Relaxed structures from a DFT study of BN(C(CH3)(NCH3))(CH3) adsorbed on Ru(10-11)

They can include metastable forms and reference structures, such as a clean host or a free molecule. Learned potentials proposed many of the starting structures, and made any amorphous part.

A slab (BC4H9N2Ru56), relaxed in rev-vdW-DF2 with the first 28 atoms held:
72
Lattice="9.7555 0 0 -4.8777 9.4871 0 0 0 25" pbc="T T F"
Ru 3.493 0 6
Ru 8.371 1.355 6
Ru 3.493 2.711 6
Ru -1.385 4.066 6
Ru 3.493 5.421 6
Ru -1.385 6.777 6
Ru 3.493 8.132 6
Ru 0.866 0 6.343
Ru 5.743 1.355 6.343
Ru 0.866 2.711 6.343
Ru 5.744 4.066 6.343
Ru 0.866 5.421 6.343
Ru 5.744 6.777 6.343
Ru 0.866 8.132 6.343
Ru 7.241 0 8.058
Ru 2.363 1.355 8.058
Ru 7.241 2.711 8.058
Ru 2.363 4.066 8.058
Ru -2.515 5.421 8.058
Ru 2.363 6.777 8.058
Ru -2.515 8.132 8.058
Ru 4.614 0 8.401
Ru -0.264 1.355 8.401
Ru 4.614 2.711 8.401
Ru -0.264 4.066 8.401
Ru 4.614 5.421 8.401
Ru -0.264 6.777 8.401
Ru 4.614 8.132 8.401
Ru 6.103 1.366 10.132
Ru 1.217 2.712 10.149
Ru 1.236 5.421 10.119
Ru 6.1 6.794 10.141
Ru 1.224 0.004 10.153
Ru 6.095 4.075 10.152
Ru 1.23 8.14 10.162
Ru 8.366 0.009 10.48
Ru 3.467 1.343 10.514
Ru -1.403 2.73 10.481
Ru 3.472 4.055 10.485
Ru -1.397 5.438 10.494
Ru 3.477 6.78 10.475
Ru -1.406 8.143 10.492
Ru 0.097 1.374 12.146
Ru 5.008 2.719 12.145
Ru 0.124 4.078 12.139
Ru 4.989 5.425 12.141
Ru 5.012 8.129 12.141
Ru 0.145 6.799 12.181
Ru 0.16 9.477 12.186
Ru 7.207 1.363 12.42
Ru 2.34 2.751 12.415
Ru 7.213 4.069 12.428
Ru 2.33 5.435 12.417
Ru -2.546 6.731 12.446
Ru 2.387 8.137 12.433
Ru 2.36 0.036 12.577
B -1.097 8.111 13.429
H 0.23 1.191 14.472
N 2.076 0.198 14.643
N -1.121 8.161 14.913
H 0.307 6.66 15.042
C 1.03 1.035 15.221
H 1.411 2.035 15.498
C -2.019 9.007 15.47
C -0.222 7.341 15.722
H 0.555 0.564 16.097
H 0.531 7.958 16.24
H -0.776 6.739 16.458
C -2.105 9.15 16.961
H 2.572 0.703 17.243
H -2.922 8.53 17.368
H -1.174 8.835 17.444

A slab (BC4H9N2Ru56), relaxed in rev-vdW-DF2 with the first 28 atoms held:
72
Lattice="9.7555 0 0 -4.8777 9.4871 0 0 0 25" pbc="T T F"
Ru 3.493 0 6
Ru 8.371 1.355 6
Ru 3.493 2.711 6
Ru -1.385 4.066 6
Ru 3.493 5.421 6
Ru -1.385 6.777 6
Ru 3.493 8.132 6
Ru 0.866 0 6.343
Ru 5.743 1.355 6.343
Ru 0.866 2.711 6.343
Ru 5.744 4.066 6.343
Ru 0.866 5.421 6.343
Ru 5.744 6.777 6.343
Ru 0.866 8.132 6.343
Ru 7.241 0 8.058
Ru 2.363 1.355 8.058
Ru 7.241 2.711 8.058
Ru 2.363 4.066 8.058
Ru -2.515 5.421 8.058
Ru 2.363 6.777 8.058
Ru -2.515 8.132 8.058
Ru 4.614 0 8.401
Ru -0.264 1.355 8.401
Ru 4.614 2.711 8.401
Ru -0.264 4.066 8.401
Ru 4.614 5.421 8.401
Ru -0.264 6.777 8.401
Ru 4.614 8.132 8.401
Ru 6.087 1.37 10.147
Ru 6.101 4.062 10.128
Ru 6.087 6.78 10.149
Ru -3.64 9.484 10.11
Ru 1.24 2.707 10.159
Ru 1.243 5.442 10.155
Ru 1.219 8.142 10.158
Ru 8.343 0.007 10.495
Ru 3.471 1.358 10.483
Ru 8.353 2.708 10.466
Ru 3.47 4.08 10.476
Ru -1.391 5.421 10.48
Ru 3.464 6.79 10.495
Ru -1.407 8.135 10.486
Ru 5.019 2.71 12.133
Ru 0.127 4.111 12.126
Ru 5.014 5.432 12.132
Ru 0.127 6.805 12.14
Ru 4.999 8.123 12.139
Ru 5.012 0.035 12.151
Ru 0.123 1.325 12.152
Ru 7.197 4.087 12.441
Ru -2.54 6.78 12.417
Ru 2.334 8.139 12.434
Ru -2.556 9.466 12.411
Ru 7.252 1.361 12.518
Ru 2.352 5.462 12.531
Ru 2.378 2.677 12.557
B -0.973 2.754 13.377
N 0.011 3.572 14.194
N 2.397 4.062 14.16
C 1.391 3.088 14.386
H 4.269 4.832 14.728
H -1.419 4.926 14.943
C 3.478 4.196 15.15
C -0.42 4.554 15.211
H 0.279 5.404 15.232
H 0.743 1.336 15.413
H 3.925 3.226 15.416
H 2.499 1.588 15.504
C 1.528 2.098 15.521
H 3.079 4.68 16.058
H -0.462 4.071 16.201
H 1.409 2.589 16.505

A slab (BC4H9N2Ru56), relaxed in rev-vdW-DF2 with the first 28 atoms held:
72
Lattice="9.7555 0 0 -4.8777 9.4871 0 0 0 25" pbc="T T F"
Ru 3.493 0 6
Ru 8.371 1.355 6
Ru 3.493 2.711 6
Ru -1.385 4.066 6
Ru 3.493 5.421 6
Ru -1.385 6.777 6
Ru 3.493 8.132 6
Ru 0.866 0 6.343
Ru 5.743 1.355 6.343
Ru 0.866 2.711 6.343
Ru 5.744 4.066 6.343
Ru 0.866 5.421 6.343
Ru 5.744 6.777 6.343
Ru 0.866 8.132 6.343
Ru 7.241 0 8.058
Ru 2.363 1.355 8.058
Ru 7.241 2.711 8.058
Ru 2.363 4.066 8.058
Ru -2.515 5.421 8.058
Ru 2.363 6.777 8.058
Ru -2.515 8.132 8.058
Ru 4.614 0 8.401
Ru -0.264 1.355 8.401
Ru 4.614 2.711 8.401
Ru -0.264 4.066 8.401
Ru 4.614 5.421 8.401
Ru -0.264 6.777 8.401
Ru 4.614 8.132 8.401
Ru 1.232 0.003 10.123
Ru 1.227 5.427 10.125
Ru 6.098 6.782 10.148
Ru 6.117 1.349 10.153
Ru 1.227 2.72 10.159
Ru 6.109 4.071 10.152
Ru 1.217 8.14 10.151
Ru 3.508 1.374 10.492
Ru 8.346 2.718 10.474
Ru 3.495 4.054 10.485
Ru -1.393 5.42 10.494
Ru 3.465 6.789 10.478
Ru -1.411 8.126 10.482
Ru 3.49 9.468 10.464
Ru 0.157 1.363 12.142
Ru 4.956 5.476 12.127
Ru 0.119 6.78 12.142
Ru 5.007 8.147 12.141
Ru 0.096 9.454 12.142
Ru 5.021 2.748 12.199
Ru 0.129 4.05 12.208
Ru 2.337 0.003 12.422
Ru 2.365 2.719 12.429
Ru 2.315 5.423 12.413
Ru -2.549 6.797 12.42
Ru 2.333 8.1 12.424
Ru 7.2 4.129 12.506
Ru 7.245 1.268 12.552
B -1.134 2.773 13.389
N 5.985 3.239 14.018
C 6.559 1.991 14.447
N 7.982 1.98 14.487
H 4.982 4.981 14.657
C 5.341 4.032 15.082
H 0.021 1.16 15.164
H 4.739 1.154 15.178
H 8.366 0.107 15.437
H 6.154 0.128 15.461
C 8.717 1.146 15.452
C 5.803 1.167 15.454
H 4.477 3.499 15.512
H 6.075 4.257 15.878
H 5.901 1.582 16.474
H 8.595 1.57 16.462

A slab (BC4H9N2Ru56), relaxed in rev-vdW-DF2 with the first 28 atoms held:
72
Lattice="9.7555 0 0 -4.8777 9.4871 0 0 0 25" pbc="T T F"
Ru 3.493 0 6
Ru 8.371 1.355 6
Ru 3.493 2.711 6
Ru -1.385 4.066 6
Ru 3.493 5.421 6
Ru -1.385 6.777 6
Ru 3.493 8.132 6
Ru 0.866 0 6.343
Ru 5.743 1.355 6.343
Ru 0.866 2.711 6.343
Ru 5.744 4.066 6.343
Ru 0.866 5.421 6.343
Ru 5.744 6.777 6.343
Ru 0.866 8.132 6.343
Ru 7.241 0 8.058
Ru 2.363 1.355 8.058
Ru 7.241 2.711 8.058
Ru 2.363 4.066 8.058
Ru -2.515 5.421 8.058
Ru 2.363 6.777 8.058
Ru -2.515 8.132 8.058
Ru 4.614 0 8.401
Ru -0.264 1.355 8.401
Ru 4.614 2.711 8.401
Ru -0.264 4.066 8.401
Ru 4.614 5.421 8.401
Ru -0.264 6.777 8.401
Ru 4.614 8.132 8.401
Ru 1.236 0 10.119
Ru 6.099 1.373 10.14
Ru 1.225 5.432 10.132
Ru 6.095 6.777 10.149
Ru 1.23 2.719 10.162
Ru 6.102 4.07 10.152
Ru 1.217 8.141 10.152
Ru 8.358 0.017 10.494
Ru 3.476 1.359 10.475
Ru 8.349 2.721 10.492
Ru 3.488 4.075 10.48
Ru -1.41 5.409 10.514
Ru 3.474 6.796 10.481
Ru -1.405 8.121 10.485
Ru 4.989 0.004 12.141
Ru 5.011 2.708 12.141
Ru 4.975 5.44 12.146
Ru 0.13 6.785 12.145
Ru 5.002 8.144 12.139
Ru 0.145 1.378 12.181
Ru 0.16 4.056 12.186
Ru 2.329 0.013 12.417
Ru 7.209 1.31 12.446
Ru 2.386 2.715 12.433
Ru 2.329 5.429 12.42
Ru -2.538 6.817 12.414
Ru 2.336 8.135 12.428
Ru 7.238 4.102 12.576
B -1.098 2.69 13.43
H 5.098 5.244 14.472
N 6.952 4.264 14.642
N -1.124 2.739 14.914
H 0.293 1.228 15.045
C 5.906 5.103 15.216
C 7.735 3.587 15.469
H 6.283 6.109 15.477
C -0.226 1.919 15.723
H 5.44 4.642 16.102
H 0.535 2.535 16.231
H 8.976 1.327 16.468
C 7.651 3.735 16.961
H -2.302 4.777 17.238
H 6.835 3.118 17.372
H -1.173 3.421 17.442

A slab (BC4H9N2Ru56), relaxed in rev-vdW-DF2 with the first 28 atoms held:
72
Lattice="9.7555 0 0 -4.8777 9.4871 0 0 0 25" pbc="T T F"
Ru 3.493 0 6
Ru 8.371 1.355 6
Ru 3.493 2.711 6
Ru -1.385 4.066 6
Ru 3.493 5.421 6
Ru -1.385 6.777 6
Ru 3.493 8.132 6
Ru 0.866 0 6.343
Ru 5.743 1.355 6.343
Ru 0.866 2.711 6.343
Ru 5.744 4.066 6.343
Ru 0.866 5.421 6.343
Ru 5.744 6.777 6.343
Ru 0.866 8.132 6.343
Ru 7.241 0 8.058
Ru 2.363 1.355 8.058
Ru 7.241 2.711 8.058
Ru 2.363 4.066 8.058
Ru -2.515 5.421 8.058
Ru 2.363 6.777 8.058
Ru -2.515 8.132 8.058
Ru 4.614 0 8.401
Ru -0.264 1.355 8.401
Ru 4.614 2.711 8.401
Ru -0.264 4.066 8.401
Ru 4.614 5.421 8.401
Ru -0.264 6.777 8.401
Ru 4.614 8.132 8.401
Ru 1.209 0.014 10.145
Ru 1.21 2.719 10.086
Ru 1.203 5.421 10.11
Ru 1.239 8.124 10.124
Ru 6.108 1.356 10.156
Ru 6.096 4.085 10.164
Ru 6.098 6.783 10.157
Ru 8.35 0.004 10.478
Ru 3.464 1.359 10.482
Ru 8.349 2.723 10.471
Ru 3.463 4.07 10.5
Ru -1.423 5.441 10.475
Ru 3.484 6.752 10.513
Ru -1.413 8.153 10.499
Ru 0.164 1.377 12.127
Ru 0.131 4.076 12.12
Ru 0.156 6.773 12.134
Ru 5.06 2.714 12.15
Ru 4.977 5.385 12.248
Ru 5.018 8.162 12.152
Ru 0.144 9.482 12.185
Ru 7.292 1.35 12.432
Ru 7.288 4.087 12.446
Ru -2.531 6.775 12.429
Ru 2.336 8.164 12.42
Ru 2.341 2.745 12.507
Ru 2.333 5.455 12.522
Ru -2.515 9.474 12.501
B 3.847 1.377 13.392
N 3.771 4.897 13.952
N 4.405 2.493 14.224
C 3.333 3.522 14.236
H 4.287 6.765 14.773
H 6.077 1.585 15.096
C 3.958 5.78 15.126
C 5.392 2.419 15.31
H 5.974 3.352 15.362
H 1.576 4.075 15.386
H 2.02 2.357 15.488
C 2.423 3.379 15.451
H 3.022 5.904 15.694
H 4.733 5.368 15.794
H 4.891 2.234 16.274
H 2.963 3.568 16.397
